Relaxed structures from a DFT study of Si (Fd-3m); in biaxial tension in (111)

They can include metastable forms, forms that only their symmetry keeps from distorting, and reference structures, such as a clean host or a free molecule. Many lattices were held, and may come from another functional.

The crystal (Si), relaxed in r2SCAN with its biaxial tensile strain held at 0.8% and its other strains free:
{"group": "R-3m", "cell": {"a": 3.877, "c": 9.392}, "sites": [["Si", "6c", 0, 0, 0.1255]]}

The crystal (Si), relaxed in r2SCAN with its biaxial tensile strain held at 2% and its other strains free:
{"group": "R-3m", "cell": {"a": 3.924, "c": 9.347}, "sites": [["Si", "6c", 0, 0, 0.1261]]}

The crystal (Si), relaxed in r2SCAN with its biaxial tensile strain held at 4% and its other strains free:
{"group": "R-3m", "cell": {"a": 4.001, "c": 9.285}, "sites": [["Si", "6c", 0, 0, 0.1271]]}

The crystal (Si), relaxed in r2SCAN with its biaxial tensile strain held at 6% and its other strains free:
{"group": "R-3m", "cell": {"a": 4.077, "c": 9.231}, "sites": [["Si", "6c", 0, 0, 0.3722]]}

The crystal (Si), relaxed in r2SCAN with its biaxial tensile strain held at 8% and its other strains free:
{"group": "R-3m", "cell": {"a": 4.154, "c": 9.182}, "sites": [["Si", "6c", 0, 0, 0.1285]]}

The crystal (Si), relaxed in r2SCAN with its biaxial tensile strain held at 10% and its other strains free:
{"group": "R-3m", "cell": {"a": 4.231, "c": 9.138}, "sites": [["Si", "6c", 0, 0, 0.1291]]}

The crystal (Si), relaxed in r2SCAN with its biaxial tensile strain held at 12% and its other strains free:
{"group": "R-3m", "cell": {"a": 4.308, "c": 9.095}, "sites": [["Si", "6c", 0, 0, 0.1297]]}

The crystal (Si), relaxed in r2SCAN with its biaxial tensile strain held at 14% and its other strains free:
{"group": "R-3m", "cell": {"a": 4.385, "c": 9.051}, "sites": [["Si", "6c", 0, 0, 0.1303]]}

The crystal (Si), relaxed in r2SCAN with its biaxial tensile strain held at 16% and its other strains free:
{"group": "R-3m", "cell": {"a": 4.462, "c": 9.003}, "sites": [["Si", "6c", 0, 0, 0.131]]}

The crystal (Si), relaxed in r2SCAN with its biaxial tensile strain held at 20% and its other strains free:
{"group": "R-3m", "cell": {"a": 4.616, "c": 8.93}, "sites": [["Si", "6c", 0, 0, 0.3682]]}

The crystal (Si), relaxed in r2SCAN with its biaxial tensile strain held at 22% and its other strains free:
{"group": "R-3m", "cell": {"a": 4.693, "c": 8.888}, "sites": [["Si", "6c", 0, 0, 0.1322]]}

The crystal (Si), relaxed in r2SCAN with its biaxial tensile strain held at 24% and its other strains free:
{"group": "R-3m", "cell": {"a": 4.77, "c": 8.841}, "sites": [["Si", "6c", 0, 0, 0.1327]]}

The crystal (Si), relaxed in r2SCAN with its biaxial tensile strain held at 18% and its other strains free:
{"group": "R-3m", "cell": {"a": 4.539, "c": 8.969}, "sites": [["Si", "6c", 0, 0, 0.1313]]}

The crystal (Si), relaxed in PBEsol with its biaxial tensile strain held at 0.8% and its other strains free:
{"group": "R-3m", "cell": {"a": 3.874, "c": 9.381}, "sites": [["Si", "6c", 0, 0, 0.3745]]}

The crystal (Si), relaxed in PBEsol with its biaxial tensile strain held at 2% and its other strains free:
{"group": "R-3m", "cell": {"a": 3.921, "c": 9.333}, "sites": [["Si", "6c", 0, 0, 0.3738]]}

The crystal (Si), relaxed in PBEsol with its biaxial tensile strain held at 4% and its other strains free:
{"group": "R-3m", "cell": {"a": 3.997, "c": 9.26}, "sites": [["Si", "6c", 0, 0, 0.1273]]}

The crystal (Si), relaxed in PBEsol with its biaxial tensile strain held at 6% and its other strains free:
{"group": "R-3m", "cell": {"a": 4.074, "c": 9.195}, "sites": [["Si", "6c", 0, 0, 0.1283]]}

The crystal (Si), relaxed in PBEsol with its biaxial tensile strain held at 8% and its other strains free:
{"group": "R-3m", "cell": {"a": 4.151, "c": 9.137}, "sites": [["Si", "6c", 0, 0, 0.1291]]}

The crystal (Si), relaxed in PBEsol with its biaxial tensile strain held at 10% and its other strains free:
{"group": "R-3m", "cell": {"a": 4.228, "c": 9.082}, "sites": [["Si", "6c", 0, 0, 0.3701]]}

The crystal (Si), relaxed in PBEsol with its biaxial tensile strain held at 12% and its other strains free:
{"group": "R-3m", "cell": {"a": 4.305, "c": 9.022}, "sites": [["Si", "6c", 0, 0, 0.1308]]}

The crystal (Si), relaxed in PBEsol with its biaxial tensile strain held at 14% and its other strains free:
{"group": "R-3m", "cell": {"a": 4.382, "c": 8.963}, "sites": [["Si", "6c", 0, 0, 0.1317]]}

The crystal (Si), relaxed in PBEsol with its biaxial tensile strain held at 16% and its other strains free:
{"group": "R-3m", "cell": {"a": 4.459, "c": 8.917}, "sites": [["Si", "6c", 0, 0, 0.1324]]}

The crystal (Si), relaxed in PBEsol with its biaxial tensile strain held at 18% and its other strains free:
{"group": "R-3m", "cell": {"a": 4.536, "c": 8.869}, "sites": [["Si", "6c", 0, 0, 0.367]]}

The crystal (Si), relaxed in PBEsol with its biaxial tensile strain held at 22% and its other strains free:
{"group": "R-3m", "cell": {"a": 4.689, "c": 8.757}, "sites": [["Si", "6c", 0, 0, 0.1345]]}

The crystal (Si), relaxed in PBEsol with its biaxial tensile strain held at 24% and its other strains free:
{"group": "R-3m", "cell": {"a": 4.766, "c": 8.691}, "sites": [["Si", "6c", 0, 0, 0.3648]]}

The crystal (Si), relaxed in PBEsol with its biaxial tensile strain held at 20% and its other strains free:
{"group": "R-3m", "cell": {"a": 4.612, "c": 8.812}, "sites": [["Si", "6c", 0, 0, 0.1337]]}

The crystal (Si), relaxed in RPBE with its biaxial tensile strain held at 0.8% and its other strains free:
{"group": "R-3m", "cell": {"a": 3.919, "c": 9.493}, "sites": [["Si", "6c", 0, 0, 0.1254]]}

The crystal (Si), relaxed in RPBE with its biaxial tensile strain held at 2% and its other strains free:
{"group": "R-3m", "cell": {"a": 3.965, "c": 9.453}, "sites": [["Si", "6c", 0, 0, 0.1261]]}

The crystal (Si), relaxed in RPBE with its biaxial tensile strain held at 4% and its other strains free:
{"group": "R-3m", "cell": {"a": 4.043, "c": 9.394}, "sites": [["Si", "6c", 0, 0, 0.3731]]}

The crystal (Si), relaxed in RPBE with its biaxial tensile strain held at 6% and its other strains free:
{"group": "R-3m", "cell": {"a": 4.121, "c": 9.342}, "sites": [["Si", "6c", 0, 0, 0.3723]]}

The crystal (Si), relaxed in RPBE with its biaxial tensile strain held at 8% and its other strains free:
{"group": "R-3m", "cell": {"a": 4.198, "c": 9.297}, "sites": [["Si", "6c", 0, 0, 0.3717]]}

The crystal (Si), relaxed in RPBE with its biaxial tensile strain held at 10% and its other strains free:
{"group": "R-3m", "cell": {"a": 4.276, "c": 9.253}, "sites": [["Si", "6c", 0, 0, 0.3711]]}

The crystal (Si), relaxed in RPBE with its biaxial tensile strain held at 12% and its other strains free:
{"group": "R-3m", "cell": {"a": 4.354, "c": 9.212}, "sites": [["Si", "6c", 0, 0, 0.3705]]}

The crystal (Si), relaxed in RPBE with its biaxial tensile strain held at 14% and its other strains free:
{"group": "R-3m", "cell": {"a": 4.432, "c": 9.166}, "sites": [["Si", "6c", 0, 0, 0.3698]]}

The crystal (Si), relaxed in RPBE with its biaxial tensile strain held at 16% and its other strains free:
{"group": "R-3m", "cell": {"a": 4.509, "c": 9.125}, "sites": [["Si", "6c", 0, 0, 0.1308]]}

The crystal (Si), relaxed in RPBE with its biaxial tensile strain held at 20% and its other strains free:
{"group": "R-3m", "cell": {"a": 4.665, "c": 9.064}, "sites": [["Si", "6c", 0, 0, 0.1314]]}

The crystal (Si), relaxed in RPBE with its biaxial tensile strain held at 22% and its other strains free:
{"group": "R-3m", "cell": {"a": 4.743, "c": 9.022}, "sites": [["Si", "6c", 0, 0, 0.1319]]}

The crystal (Si), relaxed in RPBE with its biaxial tensile strain held at 24% and its other strains free:
{"group": "R-3m", "cell": {"a": 4.82, "c": 8.978}, "sites": [["Si", "6c", 0, 0, 0.1323]]}

The crystal (Si), relaxed in RPBE with its biaxial tensile strain held at 18% and its other strains free:
{"group": "R-3m", "cell": {"a": 4.587, "c": 9.096}, "sites": [["Si", "6c", 0, 0, 0.1311]]}
